Relaxed structures: amorphous Zr60N40

A learned potential made each cell by melting and quenching, and DFT then relaxed it at 0 K.

A cell of the glass, with its volume free (40 N and 60 Zr atoms), relaxed in r2SCAN:
100
Lattice="11.5836 0 0 0 11.5836 0 0 0 11.5836" pbc="T T T"
Zr 9.712 3.649 0.138
Zr 4.696 9.496 0.192
N 2.799 3.379 0.286
Zr 6.696 5.917 0.269
Zr 3.767 1.256 0.415
N 7.525 3.911 0.617
N 9.579 8.717 0.77
Zr 0.618 0.14 0.891
Zr 9.21 10.911 1.128
N 3.114 8.088 1.208
N 6.469 8.327 1.167
Zr 7.079 1.908 1.433
Zr 4.313 4.061 1.812
Zr 1.286 3.055 1.899
N 5.076 2.093 1.953
Zr 10.751 5.425 2.115
N 2.33 0.793 2.182
Zr 11.216 8.813 2.185
Zr 1.927 6.492 2.331
N 4.635 10.113 2.33
Zr 4.841 7.505 2.395
Zr 8.306 7.711 2.381
Zr 2.506 9.943 2.362
N 6.511 5.936 2.537
Zr 10.092 1.698 2.611
Zr 6.744 10.335 2.628
N 10.933 11.051 2.639
N 8.212 0.392 2.809
Zr 8.034 4.444 2.833
N 3.694 5.697 3.299
N 0.803 4.854 3.398
Zr 3.953 1.2 3.542
N 1.308 7.967 3.761
N 7.838 9.1 4.041
N 9.584 5.407 4.131
Zr 1.035 0.906 4.236
Zr 7.681 1.739 4.437
Zr 2.607 4.08 4.438
Zr 9.524 10.677 4.358
Zr 5.624 5.569 4.478
Zr 4.353 9.707 4.479
N 2.539 10.856 4.466
N 4.903 7.679 4.592
N 6.887 3.743 4.65
Zr 11.109 3.736 4.758
Zr 11.435 6.531 4.943
Zr 2.906 6.879 5.282
Zr 0.968 9.508 5.272
N 2.98 1.977 5.39
N 11.375 11.223 5.623
Zr 8.349 7.988 5.825
N 8.354 0.305 5.882
Zr 5.161 2.733 5.868
Zr 8.352 4.798 5.958
N 1.243 4.932 6.121
Zr 10.245 1.402 6.183
Zr 6.346 11.199 6.286
N 6.797 6.319 6.426
Zr 3.177 0.017 6.555
N 9.725 3.407 6.748
Zr 5.389 7.948 6.653
N 9.568 6.445 7.029
Zr 1.973 2.813 7.162
N 7.112 9.143 7.199
N 3.628 6.845 7.389
Zr 5.228 5.065 7.588
Zr 8.005 1.865 7.855
Zr 2.548 8.746 7.903
Zr 0.331 11.443 7.878
N 9.82 0.57 8.116
Zr 1.816 5.757 8.064
Zr 10.846 7.773 8.135
Zr 8.621 10.319 8.329
N 6.734 0.134 8.391
N 2.398 1.004 8.383
Zr 10.076 4.547 8.541
Zr 7.705 6.785 8.658
Zr 4.708 1.359 8.812
Zr 5.421 9.907 8.862
N 1.941 3.933 9.15
N 11.569 6.099 9.424
N 9.2 8.277 9.445
Zr 4.506 7.038 9.519
N 9.074 3.039 9.635
N 5.962 5.396 9.758
N 3.53 8.953 9.92
Zr 2.526 10.926 9.926
Zr 10.015 1.131 10.148
Zr 1.481 2.096 10.13
Zr 7.068 3.543 10.104
Zr 3.894 4.106 10.12
N 0.389 0.067 10.213
Zr 10.853 9.755 10.493
N 8.879 10.836 10.503
N 4.674 11.437 10.517
Zr 6.891 0.192 10.601
Zr 1.014 4.955 10.968
Zr 10.083 6.862 11.034
Zr 1.857 7.969 11.079
Zr 7.76 8.869 11.091

A cell of the glass, with its volume free (40 N and 60 Zr atoms), relaxed in r2SCAN:
100
Lattice="11.6262 0 0 0 11.6262 0 0 0 11.6262" pbc="T T T"
Zr 9.004 1.492 0.044
Zr 7.849 8.78 0.033
N 8.003 6.63 0.319
Zr 11.446 7.525 0.347
Zr 0.321 1.081 0.44
Zr 5.846 0.473 0.546
N 10.737 3.118 0.53
Zr 0.992 4.463 0.528
Zr 8.427 4.503 0.453
N 7.204 2.41 0.841
Zr 5.824 6.438 1.033
N 9.831 9.009 1.043
Zr 5.362 3.376 1.416
N 1.445 6.583 1.435
N 4.134 1.468 1.498
Zr 2.824 11.26 1.649
Zr 5.154 9.231 2.044
N 4.115 7.387 2.057
Zr 8.406 10.668 2.088
N 7.221 8.797 2.298
Zr 3.211 5.415 2.426
Zr 8.803 7.332 2.444
Zr 2.466 2.502 2.585
Zr 11.25 9.653 2.588
Zr 10.781 3.03 2.732
N 1.065 4.123 2.689
Zr 2.146 8.301 2.802
Zr 7.768 1.914 2.939
Zr 0.271 6.079 3.339
N 1.615 10.492 3.306
N 4.216 3.674 3.408
Zr 4.971 1.626 4.036
N 7.647 11.325 4.023
Zr 0.751 0.707 4.118
N 0.5 8.16 4.215
N 10.323 1.61 4.315
Zr 6.246 4.244 4.26
N 2.488 6.125 4.344
Zr 3.626 10.717 4.31
N 5.087 9.216 4.38
N 2.727 1.555 4.569
Zr 9.29 5.253 4.65
Zr 7.212 9.158 4.563
N 8.229 7.176 4.696
Zr 9.648 11.239 4.714
Zr 4.311 7.298 4.812
N 6.768 2.199 5.172
Zr 10.195 8.085 5.327
Zr 3.303 4.259 5.4
N 11.091 5.917 5.545
Zr 1.088 9.859 5.46
Zr 9.027 2.57 5.713
N 5.063 5.365 5.933
N 7.838 4.5 6.144
Zr 1.396 6.843 6.092
N 8.762 9.801 6.14
Zr 7.091 0.262 6.321
Zr 6.964 6.435 6.403
Zr 2.685 0.888 6.559
N 3.293 7.926 6.653
Zr 0.028 4.2 6.828
Zr 4.628 9.569 6.914
N 0.724 11.565 6.872
Zr 6.034 3.281 7.047
N 0.008 8.507 7.088
N 2.113 5.102 7.187
Zr 10.445 10.401 7.408
N 10.181 2.859 7.556
Zr 7.682 8.893 7.814
Zr 4.086 6.325 7.95
Zr 8.843 4.694 8.164
N 8.384 6.81 8.176
N 6.707 1.395 8.336
Zr 2.862 3.355 8.334
Zr 1.887 8.776 8.378
N 10.901 5.295 8.543
Zr 9.039 1.471 8.6
Zr 10.525 7.476 8.71
N 3.563 10.177 8.732
Zr 4.643 0.459 8.892
Zr 0.739 0.732 8.914
N 2.74 1.347 8.941
Zr 1.27 5.803 9.286
Zr 7.275 11.185 9.637
Zr 6.886 6.48 9.845
N 7 8.803 9.797
Zr 10.897 3.392 9.945
Zr 6.614 2.808 10.127
N 8.732 3.423 10.052
Zr 4.96 9.069 10.07
N 10.656 1.103 10.162
N 0.92 7.928 10.178
N 4.793 6.876 10.374
Zr 4.157 4.751 10.63
Zr 1.966 10.119 10.815
Zr 10.321 10.411 10.824
Zr 3.034 1.906 11.138
N 6.279 4.695 11.329
Zr 2.872 7.319 11.486
N 8.198 11.056 11.561

A cell of the glass, with its volume free (40 N and 60 Zr atoms), relaxed in r2SCAN:
100
Lattice="11.6313 0 0 0 11.6313 0 0 0 11.6313" pbc="T T T"
N 2.98 0.203 0.1
Zr 8.162 1.424 0.052
Zr 6.415 4.3 0.239
N 1.678 6.245 0.276
N 10.821 5.013 0.437
Zr 0.882 11.431 0.398
N 4.496 3.182 0.633
Zr 3.614 5.374 0.799
N 5.389 10.524 0.777
Zr 10.855 2.984 1.122
Zr 2.483 2.346 1.238
Zr 1.476 8.295 1.323
N 8.406 11.151 1.28
N 3.518 8.652 1.664
Zr 9.393 9.079 1.784
N 11.074 7.478 1.866
Zr 5.607 8.483 1.861
Zr 9.244 6.014 2.029
Zr 0.764 5.407 2.092
Zr 3.568 10.965 2.134
Zr 6.655 11.318 2.481
N 1.696 0.864 2.606
Zr 9.67 0.227 2.831
Zr 5.256 2.775 2.756
N 10.195 2.212 3.007
Zr 5.954 5.694 3.177
Zr 8.482 3.396 3.524
Zr 0.885 10.718 3.596
N 7.983 5.544 3.803
N 1.588 6.475 3.767
Zr 0.474 2.214 3.943
Zr 3.059 8.054 3.867
N 10.487 9.939 3.863
N 5.296 7.8 3.991
Zr 11.322 7.819 4.013
N 8.013 0.115 4.168
Zr 3.278 4.429 4.317
N 3.079 10.504 4.263
Zr 3.201 1.171 4.501
Zr 7.446 7.742 4.465
N 4.837 2.575 5.075
Zr 5.116 9.867 5.077
Zr 8.818 10.096 5.223
Zr 6.579 1.171 5.32
Zr 0.607 4.952 5.296
N 0.993 0.55 5.406
Zr 9.413 5.863 5.434
N 2.129 3.196 5.672
Zr 6.336 4.083 5.826
Zr 4.883 6.844 6.136
N 11.337 6.79 6.116
N 3.546 8.624 6.085
N 8.539 7.752 6.338
Zr 2.434 10.642 6.451
Zr 11.064 11.236 6.648
Zr 1.702 7.577 6.749
Zr 9.276 3.225 6.99
N 0.574 9.473 7.034
N 7.215 2.14 7.146
Zr 0.836 2.213 7.122
Zr 4.013 2.374 7.166
Zr 2.706 4.765 7.536
Zr 10.364 8.223 7.479
N 10.339 1.413 7.616
Zr 7.237 9.079 7.633
N 9.258 10.177 7.577
N 6.062 7.322 7.935
Zr 8.329 0.461 8.027
N 4.946 4.197 8.012
N 3.426 6.707 7.979
Zr 7.976 6.157 8.104
Zr 11.203 5.506 8.167
Zr 4.215 8.721 8.236
Zr 5.156 11.492 8.341
N 2.238 2.942 8.665
N 3.169 10.604 8.805
Zr 6.656 3.207 8.972
Zr 1.202 9.707 9.121
N 4.627 1.635 9.308
Zr 5.153 5.959 9.294
N 9.728 6.598 9.347
Zr 2.406 0.931 9.628
Zr 10.716 1.505 9.82
Zr 9.809 10.064 9.789
Zr 2.203 6.919 9.876
N 7.174 5.3 10.005
N 0.039 11.241 10.04
N 8.826 0.239 10.074
Zr 3.892 3.524 10.129
Zr 9.283 4.613 10.549
Zr 1.076 4.17 10.618
N 9.61 2.678 11.137
Zr 10.971 7.101 11.147
Zr 7.8 7.288 11.125
N 1.471 8.946 11.054
Zr 3.71 9.708 11.135
Zr 7.141 10.314 11.174
N 9.241 8.809 11.307
N 0.743 1.995 11.411
Zr 5.038 1.109 11.462

A cell of the glass, with its volume free (40 N and 60 Zr atoms), relaxed in r2SCAN:
100
Lattice="11.5995 0 0 0 11.5995 0 0 0 11.5995" pbc="T T T"
N 9.972 2.426 0.065
Zr 11.1 5.986 0.152
Zr 6.246 10.182 0.168
Zr 11.098 0.672 0.277
Zr 5.195 5.582 0.495
Zr 8.164 6.976 0.546
N 1.541 11.587 0.678
N 2.361 9.012 0.829
Zr 7.925 1.379 0.919
N 5.698 0.561 0.959
Zr 2.166 4.443 0.999
N 9.254 5.109 1.019
Zr 9.128 10.021 1.038
Zr 3.722 11.037 1.102
Zr 4.752 2.492 1.652
Zr 10.68 3.421 1.785
N 0.831 6.342 1.823
N 6.674 6.205 2.068
Zr 2.701 7.398 2.15
Zr 1.65 1.527 2.246
Zr 7.542 4.167 2.197
N 4.105 4.793 2.225
Zr 6.084 8.332 2.5
N 8.629 8.32 2.474
Zr 1.208 10.213 2.486
N 8.387 11.339 2.585
N 6.692 2.234 2.741
Zr 10.861 7.815 2.727
N 1.225 3.512 2.907
Zr 6.325 0.039 3.087
Zr 10.275 0.498 3.273
Zr 0.683 5.377 3.748
Zr 5.155 5.839 3.828
Zr 8.217 6.641 3.838
N 10.266 6.152 3.92
N 0.958 0.414 3.959
Zr 3.188 3.718 3.985
Zr 8.453 9.77 4.147
N 7.257 4.671 4.278
Zr 4.217 9.646 4.288
N 6.325 9.814 4.405
Zr 9.546 4.06 4.587
N 2.751 5.775 4.57
Zr 6.697 2.624 4.807
Zr 3.247 0.743 4.853
Zr 0.586 2.387 4.981
N 9.905 10.823 5.216
Zr 2.091 7.733 5.257
Zr 0.405 10.78 5.649
N 11.496 4.423 5.666
N 2.609 2.65 5.958
Zr 9.372 1.061 6.107
Zr 10.805 6.613 6.123
N 4.032 8.287 6.139
Zr 6.231 8.231 6.153
N 8.541 3.11 6.29
Zr 7.507 5.151 6.438
Zr 6.23 11.392 6.542
Zr 2.026 4.775 6.604
N 11.395 1.323 6.85
Zr 9.291 9.52 7.118
Zr 3.218 10.177 7.088
N 1.438 6.844 7.204
Zr 4.537 2.702 7.264
Zr 10.524 3.703 7.485
N 3.928 4.88 7.731
N 6.778 6.729 7.728
N 8.785 0.035 7.849
Zr 1.77 1.678 7.785
Zr 3.557 7.185 8.023
Zr 0.72 8.818 7.987
N 10.388 7.676 8.056
Zr 7.554 2.333 8.15
N 1.052 3.809 8.354
N 5.991 0.76 8.467
Zr 10.86 0.065 8.682
Zr 8.917 6.232 8.799
Zr 5.854 5.141 8.916
Zr 0.376 5.995 8.941
N 3.546 2.01 9.065
N 2.716 9.016 9.161
Zr 4.555 10.941 9.359
Zr 2.925 4.224 9.615
Zr 6.643 8 9.599
N 10.226 4.784 9.695
Zr 7.845 11.257 9.685
N 4.57 6.54 9.936
Zr 10.023 8.733 10.026
N 7.681 1.785 10.329
Zr 0.022 3.263 10.349
Zr 5.497 2.061 10.376
N 7.242 5.932 10.47
N 1.329 5.179 10.722
Zr 1.384 9.988 10.745
N 10.239 10.793 10.667
Zr 8.518 3.876 10.789
Zr 2.505 1.516 10.925
Zr 3.815 8.236 10.958
N 7.998 9.056 10.973
N 3.92 3.471 11.418
